Relaxed structures from a DFT study of interstitial Cl in amorphous InGaZnO4

They can include metastable forms and reference structures, such as a clean host or a free molecule. Learned potentials proposed many of the starting structures, and made any amorphous part.

A periodic cell (ClGa24In24O96Zn24, charge -1), relaxed in r2SCAN:
169
Lattice="12.9342 0 0 0 12.9342 0 0 0 12.9342" pbc="T T T"
O 1.12 1.359 0.075
O 0.494 11.294 0.104
O 12.033 3.211 0.211
O 11.57 8.592 0.205
O 1.96 4.38 0.285
In 7.716 8.802 0.269
O 5.463 10.973 0.275
In 10.197 11.843 0.274
In 10.169 4.043 0.622
O 8.227 5.217 0.796
Zn 3.842 3.747 0.874
O 0.93 6.938 0.901
O 8.751 2.488 0.964
Zn 7.034 3.605 1.026
O 10.85 6.044 0.961
O 2.681 9.531 1.085
Zn 7.066 11.475 1.272
O 10.974 0.349 1.485
Cl 5.848 0.918 1.469
Zn 12.133 1.919 1.641
O 4.596 7.513 1.598
Ga 1.603 10.959 1.554
Zn 2.178 1.269 1.67
In 4.668 9.756 1.742
O 9.072 8.13 1.846
Ga 10.775 8.879 1.84
O 2.829 12.362 1.839
Zn 12.451 6.285 2.044
In 2.487 7.595 1.988
Ga 8.851 6.317 2.141
O 6.723 9.552 2.077
O 5.623 3.952 2.339
O 10.524 10.648 2.252
O 8.163 12.431 2.477
O 3.119 2.729 2.564
In 9.363 1.301 2.709
O 10.705 2.995 2.695
O 0.437 0.968 2.801
In 5.257 5.915 2.939
Zn 11.954 12.204 2.887
O 0.482 10.887 3.004
O 11.817 7.952 3.077
O 3.077 5.869 3.188
O 7.243 6.567 3.22
Zn 4.998 2.375 3.333
O 0.044 4.898 3.257
Ga 3.611 12.294 3.487
In 1.929 4.122 3.585
Zn 7.367 8.585 3.599
O 9.74 5.79 3.691
O 4.117 10.538 3.68
O 2.258 8.583 3.766
Ga 6.952 12.827 3.864
O 5.095 0.344 4.019
O 7.739 1.497 4.244
O 10.445 12.92 4.154
In 11.285 4.216 4.279
In 0.325 9.199 4.286
In 9.602 10.941 4.332
Ga 0.878 1.045 4.556
O 8.995 8.86 4.717
O 7.422 11.273 4.722
O 2.572 0.217 4.778
In 10.644 7.498 4.837
Zn 7.911 5.573 4.861
O 1.056 2.801 4.986
Zn 2.325 6.696 5.02
O 5.448 5.93 5.119
Ga 3.297 9.532 5.111
O 11.487 9.81 5.144
O 6.219 8.813 5.24
O 5.145 2.763 5.314
O 0.486 7.259 5.29
O 12.789 0.086 5.717
O 2.809 4.743 5.672
O 8.169 3.944 5.841
O 11.092 2.812 5.851
Ga 4.634 4.475 5.91
O 11.03 5.614 5.933
O 3.51 7.883 5.968
O 1.634 10.037 6.002
Ga 6.196 10.788 6.016
In 4.169 0.814 6.099
In 10.782 0.637 6.191
In 7.164 2.11 6.166
Ga 5.271 7.532 6.172
Zn 7.96 8.521 6.412
O 4.39 10.474 6.37
O 7.988 6.601 6.509
O 9.991 11.474 6.473
O 5.97 12.735 6.529
Zn 1.069 11.879 6.564
Ga 9.705 3.57 6.816
In 1.57 3.405 6.898
In 12.639 6.47 7
O 10.881 8.02 7.003
Ga 11.139 9.949 6.995
O 9.063 1.737 7.112
O 7.277 10.059 7.402
O 2.77 12.472 7.442
O 3.419 2.335 7.489
O 5.39 4.649 7.592
Zn 9.683 6.582 7.691
Ga 1.233 9.366 7.749
O 0.639 4.891 7.928
O 12.755 10.671 7.851
Zn 8.734 11.238 7.921
O 0.735 1.841 8.012
O 5.621 7.625 7.999
Ga 3.741 11.012 8.029
O 6.236 1.908 8.119
O 9.726 4.694 8.314
O 0.649 7.772 8.297
Ga 4.901 3.083 8.435
In 6.952 6.015 8.387
O 11.033 0.481 8.506
Zn 6.198 12.93 8.56
Zn 2.279 0.952 8.667
O 2.643 9.787 8.832
O 10.269 10.201 8.773
O 8.411 7.536 8.873
Zn 9.162 1.219 9.005
O 5.218 11.294 9.033
O 8.058 12.569 9.091
In 6.182 9.284 9.185
Ga 12.36 1.605 9.26
In 11.649 11.61 9.556
O 11.767 3.238 9.821
Zn 0.385 4.468 9.773
Ga 10.079 4.013 10.035
O 4.347 3.5 10.092
Zn 0.099 7.558 10.113
In 9.51 8.724 10.14
O 0.078 0.107 10.242
O 9.012 2.578 10.278
O 7.021 5.269 10.276
O 2.993 0.768 10.376
O 7.747 9.864 10.406
O 11.181 7.508 10.492
O 1.396 3.103 10.759
O 4.863 9.405 10.867
Ga 3.114 2.493 10.991
O 0.549 5.917 11.024
O 0.732 9.187 10.982
In 2.79 9.199 10.999
In 7.861 11.81 11.072
Zn 5.76 4.235 11.244
O 5.941 12.703 11.152
O 10.001 5.064 11.547
O 11.12 10.846 11.476
Ga 4.827 11.234 11.464
O 2.991 11.228 11.58
In 1.564 12.727 11.69
O 9.227 0.184 11.839
Zn 7.943 6.05 11.774
Zn 8.456 1.94 12.005
O 3.109 7.248 11.98
O 9.067 7.697 11.994
Zn 5.466 1.313 12.175
O 6.693 2.81 12.166
Ga 10.75 6.871 12.192
Ga 12.526 9.865 12.228
O 6.475 7.417 12.34
Ga 1.699 6.035 12.412
Ga 0.774 3.122 12.497
O 3.808 2.183 12.639
Ga 4.805 6.884 12.696
O 4.852 5.073 12.788
O 8.403 10.753 12.929

A periodic cell (ClGa24In24O96Zn24, charge -1), relaxed in HSE06:
169
Lattice="12.9342 0 0 0 12.9342 0 0 0 12.9342" pbc="T T T"
O 1.128 1.37 0.072
O 0.504 11.289 0.113
O 12.035 3.208 0.215
O 11.567 8.611 0.219
O 1.951 4.399 0.274
In 7.735 8.768 0.303
In 10.153 11.829 0.272
O 5.389 11.029 0.397
In 10.178 4.051 0.604
O 8.239 5.221 0.801
O 8.775 2.504 0.95
Zn 3.826 3.757 0.855
O 10.872 6.033 0.942
O 0.95 6.933 0.907
Zn 7.038 3.605 1.014
O 2.69 9.525 1.13
Zn 7.062 11.448 1.281
O 10.948 0.325 1.477
Cl 5.865 1.01 1.495
Zn 12.104 1.904 1.636
O 4.583 7.496 1.613
Ga 1.605 10.952 1.562
Zn 2.149 1.267 1.69
O 9.086 8.103 1.849
In 4.665 9.724 1.798
Ga 10.779 8.878 1.854
O 2.804 12.366 1.863
Zn 12.46 6.279 2.04
In 2.481 7.594 2.008
O 6.721 9.516 2.077
Ga 8.837 6.301 2.161
O 5.606 3.991 2.317
O 10.484 10.636 2.264
O 8.128 12.465 2.447
O 3.091 2.749 2.562
In 9.356 1.295 2.696
O 10.692 2.981 2.705
O 0.413 0.967 2.811
Zn 11.936 12.19 2.878
In 5.246 5.923 2.958
O 0.461 10.863 2.994
O 11.817 7.948 3.087
O 3.065 5.873 3.204
O 7.237 6.555 3.233
Zn 4.974 2.405 3.31
O 0.034 4.888 3.268
Ga 3.616 12.293 3.486
In 1.919 4.131 3.598
Zn 7.378 8.573 3.611
O 9.742 5.786 3.697
O 4.107 10.537 3.695
O 2.256 8.584 3.779
Ga 6.954 12.83 3.865
O 5.1 0.337 4.001
O 7.756 1.489 4.245
O 10.426 12.898 4.157
In 11.273 4.21 4.274
In 0.327 9.196 4.291
In 9.615 10.923 4.364
Ga 0.882 1.049 4.556
O 9.011 8.846 4.725
O 7.434 11.266 4.701
O 2.583 0.237 4.766
In 10.66 7.497 4.839
Zn 7.927 5.572 4.872
O 1.075 2.798 4.991
Zn 2.337 6.699 5.033
O 5.423 5.947 5.124
Ga 3.288 9.532 5.123
O 6.225 8.809 5.243
O 11.5 9.809 5.154
O 5.153 2.781 5.293
O 0.496 7.265 5.294
O 12.791 0.1 5.719
O 2.808 4.737 5.677
O 11.094 2.803 5.833
O 8.199 3.936 5.834
Ga 4.63 4.482 5.91
O 11.048 5.627 5.921
O 3.513 7.889 5.982
O 1.632 10.036 6.013
Ga 6.204 10.778 5.997
In 4.18 0.827 6.069
In 7.18 2.131 6.135
In 10.783 0.625 6.176
Ga 5.271 7.546 6.184
Zn 7.965 8.511 6.417
O 4.399 10.46 6.362
O 7.957 6.59 6.524
O 10.004 11.459 6.488
O 5.963 12.729 6.474
Zn 1.052 11.875 6.57
Ga 9.719 3.537 6.817
In 1.575 3.4 6.895
In 12.655 6.472 6.989
O 10.881 8.014 6.993
Ga 11.152 9.937 7.005
O 9.073 1.717 7.093
O 7.284 10.062 7.386
O 2.769 12.474 7.417
O 3.431 2.33 7.46
O 5.386 4.66 7.589
Zn 9.689 6.534 7.655
Ga 1.238 9.368 7.759
O 0.649 4.893 7.906
O 12.759 10.669 7.861
Zn 8.747 11.21 7.946
O 0.754 1.856 8.03
O 5.632 7.668 8.012
Ga 3.739 11.023 8.002
O 6.24 1.91 8.054
O 9.775 4.655 8.303
O 0.631 7.783 8.291
Ga 4.91 3.079 8.404
In 6.931 6.052 8.408
O 11.048 0.477 8.506
Zn 6.231 12.922 8.473
Zn 2.3 0.946 8.651
O 2.653 9.797 8.829
O 10.291 10.188 8.789
O 8.463 7.476 8.869
Zn 9.173 1.208 8.991
O 5.228 11.317 8.967
O 8.058 12.568 9.088
In 6.143 9.355 9.178
Ga 12.372 1.6 9.262
In 11.647 11.611 9.562
O 11.793 3.232 9.832
Zn 0.415 4.468 9.759
Ga 10.107 3.999 10.034
O 4.358 3.448 10.066
Zn 0.101 7.575 10.119
In 9.502 8.697 10.121
O 0.068 0.099 10.246
O 9.051 2.56 10.275
O 6.992 5.29 10.275
O 7.768 9.874 10.328
O 2.959 0.758 10.38
O 11.189 7.536 10.525
O 1.409 3.115 10.77
O 4.864 9.472 10.887
Ga 3.111 2.478 10.983
O 0.593 5.931 10.996
O 0.74 9.199 10.995
In 2.792 9.225 10.992
In 7.831 11.792 11.055
Zn 5.736 4.229 11.227
O 5.925 12.661 11.214
O 10.001 5.061 11.537
O 11.134 10.881 11.494
O 2.963 11.235 11.618
Ga 4.792 11.247 11.59
In 1.539 12.733 11.698
Zn 7.935 6.052 11.769
O 9.169 0.154 11.858
Zn 8.462 1.939 11.998
O 3.117 7.282 11.975
O 9.059 7.698 11.986
O 6.702 2.819 12.147
Zn 5.479 1.322 12.186
Ga 10.738 6.88 12.2
Ga 12.524 9.875 12.234
Ga 1.712 6.054 12.4
O 6.467 7.434 12.361
Ga 0.777 3.131 12.5
O 3.817 2.193 12.622
Ga 4.8 6.89 12.701
O 4.823 5.085 12.75
O 8.367 10.72 12.91
